Relaxed crystal structures

MnF4 (I41md), relaxed in r2SCANh:
{"group": "I4_1md", "cell": {"a": 6.302, "c": 5.687}, "sites": [["Mn", "4a", 0, 0, 0], ["F", "8b", 0, 0.1996, 0.8003], ["F", "8b", 0, 0.2066, 0.2533]]}

MnF4 (Pmmn), relaxed in r2SCAN+U:
{"group": "Pmmn", "origin": 1, "cell": {"a": 6.325, "b": 6.457, "c": 5.729}, "sites": [["Mn", "2a", 0, 0, -0.0208], ["Mn", "2b", 0, 0.5, 0.7493], ["F", "4f", 0.2072, 0, 0.229], ["F", "4f", 0.2003, 0, 0.7796], ["F", "4e", 0, 0.2872, 0.9916], ["F", "4e", 0, 0.3083, 0.5449]]}

MnF4 (Pna21), relaxed in r2SCAN+U:
{"group": "Pna2_1", "cell": {"a": 5.365, "b": 8.737, "c": 4.847}, "sites": [["Mn", "4a", 0.8748, 0.8762, 0.983], ["F", "4a", 0.8933, 0.9925, 0.3271], ["F", "4a", 0.1446, 0.7549, 0.144], ["F", "4a", 0.6394, 0.9933, 0.8758], ["F", "4a", 0.8779, 0.7636, 0.6954]]}
